Relaxed point defects in InSb3Se6 (P21/m)

Each is one defect in a periodic cell, named by the atoms that it adds and removes. Nearby atoms may have rearranged, and its site needn't be the most stable one. Unless it was free, the lattice is the bulk crystal's, which may come from another functional.

In in place of one Se atom (In7Sb18Se35, charge +1), relaxed in r2SCAN+rVV10:
60
Lattice="9.4238 3.988 0.5589 0 11.9641 0 -0.7389 -3.988 14.6239" pbc="T T T"
Sb 6.448 3.044 0.45
Sb 6.487 10.951 0.751
Sb 6.445 6.991 0.984
Se 0.461 2.954 1.314
Se 0.527 6.963 1.363
Se 0.56 10.905 1.38
Se 4.059 2.918 1.533
Se 3.94 6.95 1.642
Se 4.06 11.117 1.666
Se 6.603 4.778 2.911
Se 6.603 9.059 2.93
Sb 8.934 12.927 3.302
In 5.866 13.487 3.412
Sb 9.162 4.933 3.479
Sb 9.191 8.929 3.487
Se 2.754 4.938 4.532
Se 2.686 8.972 4.489
Se 2.717 1 4.636
Sb 4.247 6.963 5.518
Sb 4.252 10.911 5.622
Sb 4.313 2.927 5.727
Se 8.847 2.983 6.147
Se 8.865 10.922 6.148
Se 8.878 6.971 6.19
In 1.018 4.969 6.627
In 0.949 8.95 6.56
In 0.964 0.968 6.667
Se 5.802 0.99 7.405
Se 5.84 4.989 7.416
Se 5.831 8.97 7.454
Se 2.755 6.978 7.677
Se 2.729 10.921 7.76
Se 2.654 2.972 7.931
In 7.572 2.994 8.523
In 7.604 10.942 8.524
In 7.613 6.987 8.55
Se -0.306 8.975 8.937
Se -0.324 0.969 9.005
Se -0.285 4.999 8.989
Sb 4.246 1.02 9.543
Sb 4.282 4.991 9.53
Sb 4.355 8.983 9.633
Se 5.823 2.994 10.59
Se 5.904 6.956 10.622
Se 5.887 10.989 10.597
Sb -0.393 -1 11.71
Sb -0.327 2.998 11.734
Sb -0.312 6.973 11.698
Se 2.192 -0.959 12.19
Se 2.253 6.893 12.23
Se 2.281 3.042 12.359
Se 4.875 8.934 13.421
Se 4.894 1.068 13.516
Se 4.94 4.998 13.676
Se 8.407 0.972 13.893
Se 8.429 5.004 13.911
Se 8.405 8.973 13.874
Sb 2.371 1.046 14.291
Sb 2.422 8.979 14.299
Sb 2.414 5.023 14.441

In in place of one Se atom (In7Sb18Se35, charge +3), relaxed in r2SCAN+rVV10:
60
Lattice="9.4238 3.988 0.5589 0 11.9641 0 -0.7389 -3.988 14.6239" pbc="T T T"
Sb 6.329 10.95 0.717
Sb 6.382 2.937 1.133
Sb 6.325 7.002 1.092
Se 0.247 2.972 1.231
Se 0.31 10.987 1.238
Se 0.298 6.936 1.259
Se 3.814 3.087 1.576
Se 3.782 6.896 1.579
Se 3.89 10.988 1.609
Se 6.466 8.896 2.958
Se 6.533 13.003 2.984
Se 6.5 4.977 3.164
Sb 9.165 12.986 3.442
Sb 9.113 4.957 3.51
Sb 9.088 8.923 3.458
Se 2.779 1.003 4.52
Se 2.781 8.955 4.537
Se 2.772 5.003 4.551
Sb 4.319 10.966 5.548
Sb 4.327 2.989 5.575
Sb 4.335 6.967 5.612
Se 8.92 2.993 6.127
Se 8.896 10.966 6.138
Se 8.884 6.964 6.169
In 1.034 0.999 6.603
In 1 4.978 6.582
In 1.017 8.962 6.582
Se 5.896 1.013 7.395
Se 5.856 4.979 7.497
Se 5.864 8.996 7.494
Se 2.783 2.992 7.705
Se 2.802 10.97 7.69
Se 2.804 6.974 7.757
In 7.628 3.001 8.505
In 7.609 6.988 8.549
In 7.639 10.979 8.52
Se -0.25 8.989 8.94
Se -0.258 0.997 8.966
Se -0.246 4.995 8.954
Sb 4.277 1.014 9.442
Sb 4.313 5.028 9.626
Sb 4.306 8.949 9.603
Se 5.88 2.937 10.635
Se 5.868 11.021 10.617
Se 5.883 6.986 10.666
Sb -0.258 -0.956 11.592
Sb -0.274 6.924 11.605
Sb -0.31 3.022 11.652
Se 2.251 6.962 12.202
Se 2.25 -0.811 12.425
Se 2.239 2.849 12.431
In 5.477 0.942 13.037
Se 8.294 1.022 13.701
Se 4.854 4.915 13.654
Se 8.266 4.99 13.718
Se 4.877 9.049 13.67
Se 8.364 8.967 13.8
Sb 2.333 5.006 14.362
Sb 2.382 9.015 14.432
Sb 1.739 1.04 14.478

In in place of one Se atom (In7Sb18Se35, charge -1), loosely relaxed in r2SCAN+rVV10:
60
Lattice="9.4238 3.988 0.5589 0 11.9641 0 -0.7389 -3.988 14.6239" pbc="T T T"
Sb 6.272 2.978 0.559
Sb 6.231 7.092 0.848
Sb 6.289 11.274 0.986
Se 0.266 2.99 1.3
Se 0.347 10.948 1.337
Se 3.825 2.993 1.44
Se 0.272 6.986 1.352
Se 3.763 6.972 1.594
Se 3.772 11.068 1.559
Se 6.481 4.702 2.988
Se 6.43 9.123 2.963
Sb -0.152 8.996 3.089
In 6.365 13.465 3.361
Sb 9.039 4.949 3.465
Sb 9.022 8.981 3.479
Se 2.829 4.897 4.509
Se 2.822 8.951 4.516
Se 2.863 0.926 4.627
Sb 4.628 2.725 5.528
Sb 4.34 6.866 5.458
Sb 4.42 10.822 5.636
Se 9.028 2.982 6.238
Se 9.005 6.95 6.243
Se 8.989 10.942 6.223
In 1.169 4.937 6.625
In 1.163 1.002 6.7
In 1.124 8.943 6.657
Se 5.927 1.006 7.399
Se 5.97 4.984 7.424
Se 5.948 8.947 7.451
Se 2.893 6.943 7.671
Se 2.886 10.9 7.783
Se 2.739 2.947 8.045
In 7.646 2.987 8.555
In 7.705 6.938 8.582
In 7.691 10.904 8.571
Se -0.201 0.929 9.023
Se -0.166 4.974 8.987
Se -0.221 8.961 8.989
Sb 4.258 1.102 9.504
Sb 4.348 4.953 9.496
Sb 4.46 8.985 9.628
Se 5.867 2.991 10.626
Se 5.959 6.945 10.64
Se 5.943 10.986 10.607
Sb -0.479 -0.98 11.709
Sb -0.42 3.002 11.677
Sb -0.421 6.966 11.69
Se 2.111 -0.952 12.142
Se 2.141 3.028 12.135
Se 2.163 6.925 12.174
Se 4.749 1.091 13.519
Se 4.73 8.961 13.459
Se 4.803 5.007 13.655
Se 8.272 0.98 13.861
Se 8.277 5.015 13.869
Se 8.282 8.969 13.852
Sb 2.237 9.005 14.246
Sb 2.248 1.06 14.258
Sb 2.299 5.037 14.331

In in place of one Se atom (In7Sb18Se35, charge -3), relaxed in r2SCAN+rVV10:
60
Lattice="9.4238 3.988 0.5589 0 11.9641 0 -0.7389 -3.988 14.6239" pbc="T T T"
Sb 6.262 6.931 0.788
Sb 6.185 11.04 1.015
Sb 6.237 2.797 1.082
Se 0.261 2.986 1.292
Se 0.226 6.962 1.357
Se 0.225 10.945 1.363
Se 3.688 2.996 1.525
Se 3.765 6.974 1.532
Se 3.651 10.969 1.537
Se 6.425 5.015 2.999
Se 6.417 8.911 3.005
In 6.259 12.937 3.448
Sb 9.009 4.977 3.475
Sb 9 8.952 3.485
Sb 9.176 12.919 3.694
Se 2.842 4.954 4.498
Se 2.92 9.028 4.51
Se 2.881 0.983 4.655
Sb 4.716 11.101 5.303
Sb 4.702 2.799 5.384
Sb 4.356 6.966 5.444
Se 9.08 10.989 6.219
Se 9.077 3.015 6.25
Se 9.07 6.939 6.251
In 1.212 4.94 6.631
In 1.242 9.024 6.675
In 1.243 1 6.814
Se 5.912 1.029 7.338
Se 5.971 5.009 7.424
Se 5.987 8.959 7.4
Se 2.918 6.972 7.675
Se 2.748 2.997 8.035
Se 2.774 10.95 8
In 7.649 3.018 8.537
In 7.672 10.934 8.523
In 7.662 7.003 8.551
Se -0.28 1.007 9.045
Se -0.166 5.018 8.971
Se -0.26 8.956 8.96
Sb 4.212 1.059 9.451
Sb 4.402 9.047 9.509
Sb 4.427 4.977 9.559
Se 5.896 2.973 10.618
Se 5.951 6.998 10.643
Se 5.895 11.001 10.569
Sb -0.426 3.033 11.646
Sb -0.421 -0.983 11.661
Sb -0.47 6.988 11.674
Se 2.159 -1 12.137
Se 2.135 3.026 12.059
Se 2.118 6.984 12.123
Se 4.787 1.003 13.564
Se 4.787 5.014 13.601
Se 4.789 8.958 13.648
Se 8.274 1.012 13.836
Se 8.288 5.002 13.806
Se 8.29 8.988 13.865
Sb 2.286 4.977 14.229
Sb 2.252 8.98 14.24
Sb 2.322 1.01 14.266

In in place of one Se atom (In7Sb18Se35, charge +2, atomic moments summing to 0.5 μB), loosely relaxed in r2SCAN+rVV10:
60
Lattice="9.4238 3.988 0.5589 0 11.9641 0 -0.7389 -3.988 14.6239" pbc="T T T"
Sb 6.426 3.062 0.384
Sb 6.445 10.898 0.686
Sb 6.449 6.977 1.016
Se 0.462 2.952 1.33
Se 0.542 6.982 1.395
Se 0.576 10.899 1.403
Se 4.062 2.924 1.514
Se 3.929 6.951 1.636
Se 4.046 11.1 1.636
Se 6.606 4.784 2.911
Se 6.604 9.049 2.919
In 5.89 13.51 3.35
Sb 9.086 12.937 3.416
Sb 9.16 4.94 3.499
Sb 9.184 8.927 3.496
Se 2.759 4.934 4.54
Se 2.676 8.968 4.502
Se 2.729 1.002 4.601
Sb 4.258 6.963 5.534
Sb 4.248 10.915 5.613
Sb 4.285 2.967 5.74
Se 8.841 2.968 6.156
Se 8.877 6.964 6.184
Se 8.852 10.941 6.158
In 0.964 0.96 6.645
In 1 4.982 6.614
In 0.959 8.947 6.603
Se 5.799 0.991 7.435
Se 5.819 4.982 7.42
Se 5.827 8.974 7.458
Se 2.755 6.972 7.683
Se 2.725 10.932 7.741
Se 2.69 2.975 7.84
In 7.565 2.983 8.539
In 7.609 6.992 8.545
In 7.598 10.949 8.539
Se -0.323 0.974 8.986
Se -0.277 4.991 8.98
Se -0.31 8.975 8.966
Sb 4.274 0.997 9.58
Sb 4.288 4.999 9.556
Sb 4.347 8.976 9.633
Se 5.824 2.994 10.613
Se 5.896 6.952 10.621
Se 5.884 10.979 10.62
Sb -0.403 -0.997 11.722
Sb -0.331 3 11.738
Sb -0.315 6.975 11.702
Se 2.181 -0.956 12.181
Se 2.255 6.901 12.227
Se 2.285 3.045 12.342
Se 4.858 8.936 13.394
Se 4.885 1.075 13.501
Se 4.933 4.98 13.657
Se 8.414 0.964 13.91
Se 8.438 5.015 13.931
Se 8.413 8.972 13.88
Sb 2.359 1.058 14.283
Sb 2.4 8.974 14.268
Sb 2.392 5.012 14.424

In in place of one Se atom (In7Sb18Se35, charge -2, atomic moments summing to 0.5 μB), loosely relaxed in r2SCAN+rVV10:
60
Lattice="9.4238 3.988 0.5589 0 11.9641 0 -0.7389 -3.988 14.6239" pbc="T T T"
Sb 6.259 6.946 0.801
Sb 6.263 2.824 0.967
Sb 6.236 11.07 0.986
Se 0.266 2.989 1.299
Se 0.248 6.969 1.34
Se 0.263 10.954 1.351
Se 3.73 3.001 1.512
Se 3.768 6.977 1.541
Se 3.709 10.995 1.548
Se 6.429 4.959 2.976
Se 6.423 8.985 2.997
In 6.299 13.023 3.434
Sb 9.007 4.975 3.462
Sb 9.01 8.968 3.473
Sb 9.238 12.933 3.659
Se 2.83 4.957 4.509
Se 2.875 8.994 4.532
Se 2.848 0.962 4.63
Sb 4.65 2.761 5.454
Sb 4.361 6.923 5.472
Sb 4.525 10.976 5.512
Se 9.031 3.004 6.23
Se 9.013 6.964 6.242
Se 9.026 10.972 6.219
In 1.178 4.949 6.625
In 1.167 1.016 6.736
In 1.158 8.993 6.655
Se 5.909 1.02 7.354
Se 5.968 4.993 7.427
Se 5.964 8.976 7.429
Se 2.896 6.979 7.686
Se 2.865 10.945 7.814
Se 2.763 2.978 7.991
In 7.664 3.011 8.549
In 7.685 6.981 8.572
In 7.701 10.935 8.557
Se -0.224 0.981 9.038
Se -0.158 5 8.987
Se -0.223 8.977 8.986
Sb 4.233 1.079 9.481
Sb 4.372 4.978 9.525
Sb 4.407 9.028 9.561
Se 5.884 2.99 10.599
Se 5.942 6.995 10.626
Se 5.923 10.998 10.58
Sb -0.431 -0.981 11.694
Sb -0.427 3.024 11.672
Sb -0.436 6.987 11.688
Se 2.156 -0.985 12.128
Se 2.131 3.025 12.069
Se 2.148 6.974 12.135
Se 4.794 1.04 13.546
Se 4.802 5.009 13.611
Se 4.788 8.961 13.597
Se 8.293 5.005 13.842
Se 8.284 1.003 13.853
Se 8.29 8.991 13.865
Sb 2.323 1.022 14.263
Sb 2.303 4.993 14.256
Sb 2.266 8.993 14.251

In in place of one Sb atom (In7Sb17Se36, charge -2), relaxed in r2SCAN+rVV10:
60
Lattice="9.4238 3.988 0.5589 0 11.9641 0 -0.7389 -3.988 14.6239" pbc="T T T"
Sb 6.34 2.969 0.846
Sb 6.348 6.979 0.845
Sb 6.323 10.965 0.846
Se 0.373 2.982 1.299
Se 0.371 6.972 1.33
Se 0.37 10.948 1.317
Se 3.853 2.995 1.602
Se 3.866 6.974 1.607
Se 3.852 10.981 1.628
Se 6.538 4.981 2.971
Se 6.523 8.976 2.967
Se 6.515 12.958 2.989
Sb 9.103 4.973 3.475
Sb 9.093 8.959 3.484
Sb 9.083 12.949 3.507
Se 2.796 4.964 4.519
Se 2.796 8.99 4.514
Se 2.882 0.992 4.602
Sb 4.266 6.969 5.509
Sb 4.445 2.923 5.712
Sb 4.438 11.002 5.707
Se 8.958 3.005 6.194
Se 8.957 6.957 6.201
Se 8.95 10.95 6.188
In 1.108 4.975 6.647
In 1.097 8.968 6.64
In 1.108 0.978 6.68
Se 5.797 1.001 7.451
Se 5.888 5.01 7.512
Se 5.888 8.958 7.514
Se 2.786 3.025 7.729
Se 2.803 6.974 7.686
Se 2.787 10.907 7.732
In 7.556 2.937 8.514
In 7.564 11.02 8.513
In 7.694 6.984 8.569
Se -0.239 0.964 8.997
Se -0.24 5.022 8.983
Se -0.265 8.975 8.98
Sb 4.469 4.936 9.732
Sb 4.478 9.028 9.745
In 3.842 0.995 10.176
Se 6.002 3.069 10.709
Se 5.987 6.975 10.696
Se 6.01 10.894 10.709
Sb -0.472 -0.975 11.671
Sb -0.41 3.005 11.691
Sb -0.464 6.978 11.665
Se 2.106 -1.027 12.275
Se 2.138 3.042 12.286
Se 2.118 6.978 12.27
Se 4.788 0.994 13.608
Se 4.78 4.997 13.612
Se 4.766 8.974 13.603
Se 8.226 0.999 13.824
Se 8.274 5.007 13.849
Se 8.258 8.976 13.84
Sb 2.305 1.008 14.39
Sb 2.286 5.031 14.376
Sb 2.269 8.981 14.354

In in place of one Sb atom (In7Sb17Se36, charge -1, atomic moments summing to 0.6 μB), relaxed in r2SCAN+rVV10:
60
Lattice="9.4238 3.988 0.5589 0 11.9641 0 -0.7389 -3.988 14.6239" pbc="T T T"
Sb 6.329 2.984 0.916
Sb 6.326 6.968 0.919
Sb 6.307 10.962 0.921
Se 0.32 2.984 1.34
Se 0.314 6.977 1.361
Se 0.316 10.953 1.354
Se 3.81 2.988 1.558
Se 3.809 6.982 1.569
Se 3.79 10.97 1.569
Se 6.454 4.982 3.053
Se 6.449 8.982 3.058
Se 6.439 12.96 3.055
Sb 9.038 4.976 3.506
Sb 9.034 8.961 3.516
Sb 9.022 12.952 3.53
Se 2.818 0.993 4.592
Se 2.782 4.969 4.569
Se 2.775 8.977 4.572
Sb 4.298 6.962 5.607
Sb 4.372 2.953 5.675
Sb 4.366 10.967 5.666
Se 8.942 3.004 6.225
Se 8.916 6.97 6.229
Se 8.947 10.941 6.234
In 1.054 0.992 6.668
In 1.069 4.966 6.674
In 1.055 8.972 6.673
Se 5.901 1.001 7.388
Se 5.855 5.006 7.504
Se 5.859 8.963 7.501
Se 2.787 2.975 7.778
Se 2.782 6.977 7.755
Se 2.792 10.958 7.78
In 7.576 2.967 8.559
In 7.643 6.984 8.592
In 7.576 10.997 8.56
Se -0.261 0.984 9.007
Se -0.259 5.007 9.01
Se -0.275 8.977 9.017
In 4.292 1.003 9.656
Sb 4.382 4.972 9.698
Sb 4.385 9.011 9.694
Se 5.921 3.049 10.69
Se 5.918 6.98 10.692
Se 5.919 10.922 10.697
Sb -0.383 -0.982 11.698
Sb -0.36 2.997 11.706
Sb -0.396 6.98 11.693
Se 2.217 -0.991 12.145
Se 2.227 2.989 12.149
Se 2.201 6.975 12.145
Se 4.868 1 13.644
Se 4.86 4.986 13.637
Se 4.856 8.975 13.631
Se 8.345 1.004 13.866
Se 8.365 4.995 13.882
Se 8.36 8.973 13.877
Sb 2.349 1.006 14.288
Sb 2.341 5 14.278
Sb 2.337 8.983 14.269
